Relaxed structures from a DFT study of the reaction OH* → O* + H* (ligand's decomposition on a metal; following H2O → OH* + H) on bare Mo(110)

They can include metastable forms and reference structures, such as a clean host or a free molecule. Learned potentials proposed many of the starting structures, and made any amorphous part.

A slab (HMo64O), relaxed in r2SCAN+rVV10 with the first 32 atoms held:
66
Lattice="10.8912 0 0 -3.6304 10.2683 0 0 0 22.5" pbc="T T F"
Mo 0.908 1.284 6
Mo 3.63 1.284 6
Mo 6.353 1.284 6
Mo 9.076 1.284 6
Mo 0 3.851 6
Mo 2.723 3.851 6
Mo 5.446 3.851 6
Mo 8.168 3.851 6
Mo -0.908 6.418 6
Mo 1.815 6.418 6
Mo 4.538 6.418 6
Mo 7.261 6.418 6
Mo -1.815 8.985 6
Mo 0.908 8.985 6
Mo 3.63 8.985 6
Mo 6.353 8.985 6
Mo 0 0 8.223
Mo 2.723 0 8.223
Mo 5.446 0 8.223
Mo 8.168 0 8.223
Mo -0.908 2.567 8.223
Mo 1.815 2.567 8.223
Mo 4.538 2.567 8.223
Mo 7.261 2.567 8.223
Mo -1.815 5.134 8.223
Mo 0.908 5.134 8.223
Mo 3.63 5.134 8.223
Mo 6.353 5.134 8.223
Mo -2.723 7.701 8.223
Mo 0 7.701 8.223
Mo 2.723 7.701 8.223
Mo 5.446 7.701 8.223
Mo 0.909 1.287 10.45
Mo 2.719 3.854 10.439
Mo 8.184 3.853 10.44
Mo 4.535 6.415 10.45
Mo 0.91 8.969 10.44
Mo 6.354 8.984 10.447
Mo 3.639 1.28 10.467
Mo 6.352 1.284 10.472
Mo 9.077 1.288 10.456
Mo 5.452 3.843 10.466
Mo 0.001 3.852 10.453
Mo -0.908 6.418 10.455
Mo 1.814 6.416 10.453
Mo 7.262 6.416 10.455
Mo -1.813 8.984 10.455
Mo 3.627 8.982 10.456
Mo 0.009 0.002 12.591
Mo 7.295 2.546 12.636
Mo 1.833 2.555 12.586
Mo 4.465 2.619 12.616
Mo 9.948 2.563 12.588
Mo 0.914 5.13 12.577
Mo 3.648 5.121 12.586
Mo 6.357 5.145 12.575
Mo 9.072 5.124 12.586
Mo -2.709 7.691 12.584
Mo 0.008 7.708 12.586
Mo 2.714 7.736 12.588
Mo 5.446 7.693 12.591
Mo 1.847 10.243 12.636
Mo 4.622 10.209 12.583
Mo -0.916 10.261 12.576
O 5.786 1.684 14.019
H 5.715 1.733 14.979

A slab (HMo64O), relaxed in r2SCAN+rVV10 with the first 32 atoms held:
66
Lattice="10.8912 0 0 -3.6304 10.2683 0 0 0 22.5" pbc="T T F"
Mo 0.908 1.284 6
Mo 3.63 1.284 6
Mo 6.353 1.284 6
Mo 9.076 1.284 6
Mo 0 3.851 6
Mo 2.723 3.851 6
Mo 5.446 3.851 6
Mo 8.168 3.851 6
Mo -0.908 6.418 6
Mo 1.815 6.418 6
Mo 4.538 6.418 6
Mo 7.261 6.418 6
Mo -1.815 8.985 6
Mo 0.908 8.985 6
Mo 3.63 8.985 6
Mo 6.353 8.985 6
Mo 0 0 8.223
Mo 2.723 0 8.223
Mo 5.446 0 8.223
Mo 8.168 0 8.223
Mo -0.908 2.567 8.223
Mo 1.815 2.567 8.223
Mo 4.538 2.567 8.223
Mo 7.261 2.567 8.223
Mo -1.815 5.134 8.223
Mo 0.908 5.134 8.223
Mo 3.63 5.134 8.223
Mo 6.353 5.134 8.223
Mo -2.723 7.701 8.223
Mo 0 7.701 8.223
Mo 2.723 7.701 8.223
Mo 5.446 7.701 8.223
Mo 0.892 1.281 10.44
Mo 6.357 1.281 10.439
Mo -0.909 6.418 10.447
Mo 4.534 6.432 10.44
Mo 0.91 8.988 10.45
Mo 3.624 1.291 10.467
Mo 9.075 1.283 10.452
Mo -0.001 3.847 10.456
Mo 8.167 3.847 10.45
Mo 2.723 3.85 10.473
Mo 5.437 3.854 10.466
Mo 1.819 6.421 10.455
Mo 7.258 6.418 10.455
Mo -1.816 8.988 10.455
Mo 3.631 8.986 10.453
Mo 6.353 8.984 10.455
Mo 0.003 0.008 12.586
Mo 5.427 0.013 12.586
Mo 8.164 0.005 12.577
Mo 4.611 2.517 12.615
Mo -0.872 2.572 12.588
Mo 1.781 2.589 12.636
Mo 7.244 2.578 12.586
Mo 6.362 5.142 12.574
Mo 9.069 5.132 12.592
Mo 0.825 5.194 12.583
Mo 3.599 5.159 12.636
Mo -0.003 7.71 12.591
Mo 2.732 7.667 12.587
Mo 5.437 7.695 12.586
Mo 8.154 7.714 12.584
Mo -0.91 10.258 12.575
O 3.291 3.451 14.02
H 3.372 3.407 14.979

A slab (HMo64O), relaxed in r2SCAN+rVV10 with the first 32 atoms held:
66
Lattice="10.8912 0 0 -3.6304 10.2683 0 0 0 22.5" pbc="T T F"
Mo 0.908 1.284 6
Mo 3.63 1.284 6
Mo 6.353 1.284 6
Mo 9.076 1.284 6
Mo 0 3.851 6
Mo 2.723 3.851 6
Mo 5.446 3.851 6
Mo 8.168 3.851 6
Mo -0.908 6.418 6
Mo 1.815 6.418 6
Mo 4.538 6.418 6
Mo 7.261 6.418 6
Mo -1.815 8.985 6
Mo 0.908 8.985 6
Mo 3.63 8.985 6
Mo 6.353 8.985 6
Mo 0 0 8.223
Mo 2.723 0 8.223
Mo 5.446 0 8.223
Mo 8.168 0 8.223
Mo -0.908 2.567 8.223
Mo 1.815 2.567 8.223
Mo 4.538 2.567 8.223
Mo 7.261 2.567 8.223
Mo -1.815 5.134 8.223
Mo 0.908 5.134 8.223
Mo 3.63 5.134 8.223
Mo 6.353 5.134 8.223
Mo -2.723 7.701 8.223
Mo 0 7.701 8.223
Mo 2.723 7.701 8.223
Mo 5.446 7.701 8.223
Mo 3.615 1.28 10.44
Mo 9.08 1.28 10.439
Mo -0.002 3.847 10.45
Mo 1.814 6.419 10.448
Mo 7.258 6.433 10.439
Mo 0.906 1.282 10.453
Mo 6.347 1.291 10.466
Mo 2.721 3.846 10.455
Mo 5.446 3.849 10.472
Mo 8.16 3.854 10.466
Mo -0.91 6.419 10.454
Mo 4.542 6.42 10.456
Mo -1.815 8.985 10.456
Mo 0.906 8.987 10.454
Mo 3.633 8.988 10.45
Mo 6.353 8.986 10.453
Mo 2.727 0.01 12.586
Mo 8.151 0.014 12.586
Mo 10.886 0.003 12.577
Mo 7.333 2.516 12.615
Mo 1.851 2.571 12.587
Mo 4.504 2.588 12.636
Mo 9.965 2.58 12.587
Mo -1.807 5.143 12.575
Mo 0.899 5.132 12.592
Mo 3.545 5.194 12.583
Mo 6.322 5.157 12.637
Mo -0.013 7.712 12.583
Mo 2.722 7.711 12.592
Mo 5.455 7.666 12.588
Mo 8.159 7.694 12.587
Mo 1.811 10.258 12.576
O 6.014 3.449 14.02
H 6.088 3.398 14.979

A slab (HMo64O), relaxed in r2SCAN+rVV10 with the first 32 atoms held:
66
Lattice="10.8912 0 0 -3.6304 10.2683 0 0 0 22.5" pbc="T T F"
Mo 0.908 1.284 6
Mo 3.63 1.284 6
Mo 6.353 1.284 6
Mo 9.076 1.284 6
Mo 0 3.851 6
Mo 2.723 3.851 6
Mo 5.446 3.851 6
Mo 8.168 3.851 6
Mo -0.908 6.418 6
Mo 1.815 6.418 6
Mo 4.538 6.418 6
Mo 7.261 6.418 6
Mo -1.815 8.985 6
Mo 0.908 8.985 6
Mo 3.63 8.985 6
Mo 6.353 8.985 6
Mo 0 0 8.223
Mo 2.723 0 8.223
Mo 5.446 0 8.223
Mo 8.168 0 8.223
Mo -0.908 2.567 8.223
Mo 1.815 2.567 8.223
Mo 4.538 2.567 8.223
Mo 7.261 2.567 8.223
Mo -1.815 5.134 8.223
Mo 0.908 5.134 8.223
Mo 3.63 5.134 8.223
Mo 6.353 5.134 8.223
Mo -2.723 7.701 8.223
Mo 0 7.701 8.223
Mo 2.723 7.701 8.223
Mo 5.446 7.701 8.223
Mo 3.633 1.272 10.437
Mo 1.807 6.423 10.439
Mo 7.274 6.413 10.44
Mo 0.913 1.281 10.454
Mo 6.347 1.284 10.465
Mo 9.077 1.277 10.452
Mo 2.728 3.846 10.464
Mo 0.002 3.853 10.452
Mo 5.447 3.851 10.466
Mo 8.17 3.864 10.453
Mo -0.905 6.419 10.458
Mo 4.545 6.413 10.462
Mo -1.815 8.983 10.458
Mo 0.902 8.985 10.454
Mo 3.632 8.98 10.454
Mo 6.359 8.977 10.45
Mo 2.743 0.009 12.596
Mo 5.422 0.051 12.601
Mo 7.356 2.505 12.603
Mo -0.897 2.556 12.59
Mo 1.807 2.56 12.57
Mo 0.912 5.131 12.585
Mo 9.045 5.127 12.583
Mo 3.555 5.192 12.619
Mo 0.01 7.711 12.583
Mo 2.742 7.693 12.582
Mo 5.452 7.705 12.57
Mo 8.17 7.679 12.588
Mo 4.565 10.237 12.606
Mo -3.614 10.257 12.583
Mo 4.525 2.586 12.657
Mo 6.359 5.098 12.66
H 6.912 0.874 13.72
O 4.923 4.22 13.797

A slab (HMo64O), relaxed in r2SCAN+rVV10 with the first 32 atoms held:
66
Lattice="10.8912 0 0 -3.6304 10.2683 0 0 0 22.5" pbc="T T F"
Mo 0.908 1.284 6
Mo 3.63 1.284 6
Mo 6.353 1.284 6
Mo 9.076 1.284 6
Mo 0 3.851 6
Mo 2.723 3.851 6
Mo 5.446 3.851 6
Mo 8.168 3.851 6
Mo -0.908 6.418 6
Mo 1.815 6.418 6
Mo 4.538 6.418 6
Mo 7.261 6.418 6
Mo -1.815 8.985 6
Mo 0.908 8.985 6
Mo 3.63 8.985 6
Mo 6.353 8.985 6
Mo 0 0 8.223
Mo 2.723 0 8.223
Mo 5.446 0 8.223
Mo 8.168 0 8.223
Mo -0.908 2.567 8.223
Mo 1.815 2.567 8.223
Mo 4.538 2.567 8.223
Mo 7.261 2.567 8.223
Mo -1.815 5.134 8.223
Mo 0.908 5.134 8.223
Mo 3.63 5.134 8.223
Mo 6.353 5.134 8.223
Mo -2.723 7.701 8.223
Mo 0 7.701 8.223
Mo 2.723 7.701 8.223
Mo 5.446 7.701 8.223
Mo 0.9 1.278 10.447
Mo 3.62 1.29 10.446
Mo 9.085 1.277 10.435
Mo -0.005 3.848 10.45
Mo 1.809 6.421 10.444
Mo 7.253 6.431 10.44
Mo 6.35 1.287 10.462
Mo 2.72 3.845 10.464
Mo 5.446 3.848 10.471
Mo 8.162 3.855 10.462
Mo -0.915 6.419 10.453
Mo 4.542 6.423 10.464
Mo -1.815 8.986 10.456
Mo 0.907 8.991 10.455
Mo 3.632 8.987 10.452
Mo 6.354 8.983 10.456
Mo 0.004 0.013 12.579
Mo 2.734 0.016 12.586
Mo 8.165 0.004 12.582
Mo 7.331 2.516 12.616
Mo -0.905 2.579 12.582
Mo 1.832 2.582 12.607
Mo -1.816 5.146 12.571
Mo 0.866 5.161 12.589
Mo 3.508 5.216 12.59
Mo -0.018 7.717 12.585
Mo 2.71 7.71 12.602
Mo 5.45 7.671 12.585
Mo 8.143 7.7 12.589
Mo 1.81 10.262 12.573
Mo 4.548 2.572 12.678
Mo 6.339 5.128 12.66
H 3.204 3.511 13.703
O 6.012 3.48 13.8

A slab (HMo64O), relaxed in r2SCAN+rVV10 with the first 32 atoms held:
66
Lattice="10.8912 0 0 -3.6304 10.2683 0 0 0 22.5" pbc="T T F"
Mo 0.908 1.284 6
Mo 3.63 1.284 6
Mo 6.353 1.284 6
Mo 9.076 1.284 6
Mo 0 3.851 6
Mo 2.723 3.851 6
Mo 5.446 3.851 6
Mo 8.168 3.851 6
Mo -0.908 6.418 6
Mo 1.815 6.418 6
Mo 4.538 6.418 6
Mo 7.261 6.418 6
Mo -1.815 8.985 6
Mo 0.908 8.985 6
Mo 3.63 8.985 6
Mo 6.353 8.985 6
Mo 0 0 8.223
Mo 2.723 0 8.223
Mo 5.446 0 8.223
Mo 8.168 0 8.223
Mo -0.908 2.567 8.223
Mo 1.815 2.567 8.223
Mo 4.538 2.567 8.223
Mo 7.261 2.567 8.223
Mo -1.815 5.134 8.223
Mo 0.908 5.134 8.223
Mo 3.63 5.134 8.223
Mo 6.353 5.134 8.223
Mo -2.723 7.701 8.223
Mo 0 7.701 8.223
Mo 2.723 7.701 8.223
Mo 5.446 7.701 8.223
Mo 3.618 1.287 10.444
Mo 9.083 1.275 10.443
Mo 1.811 6.42 10.447
Mo 7.256 6.429 10.437
Mo 0.898 8.988 10.449
Mo 0.907 1.282 10.456
Mo 6.347 1.289 10.468
Mo -0.004 3.848 10.451
Mo 2.719 3.848 10.461
Mo 5.446 3.854 10.465
Mo 8.162 3.862 10.456
Mo -0.912 6.418 10.457
Mo 4.545 6.42 10.462
Mo -1.817 8.987 10.457
Mo 3.635 8.987 10.454
Mo 6.356 8.983 10.451
Mo 2.728 0.021 12.593
Mo 5.425 0.006 12.592
Mo 10.885 0.001 12.586
Mo 7.323 2.535 12.635
Mo 1.834 2.571 12.59
Mo 9.974 2.566 12.583
Mo 0.891 5.137 12.596
Mo 9.072 5.135 12.567
Mo 3.523 5.211 12.582
Mo -0.015 7.721 12.576
Mo 2.723 7.707 12.586
Mo 5.452 7.675 12.585
Mo 8.152 7.691 12.587
Mo 4.546 10.263 12.599
Mo 4.502 2.613 12.652
Mo 6.329 5.12 12.664
H 6.889 0.837 13.724
O 5.936 3.493 13.807
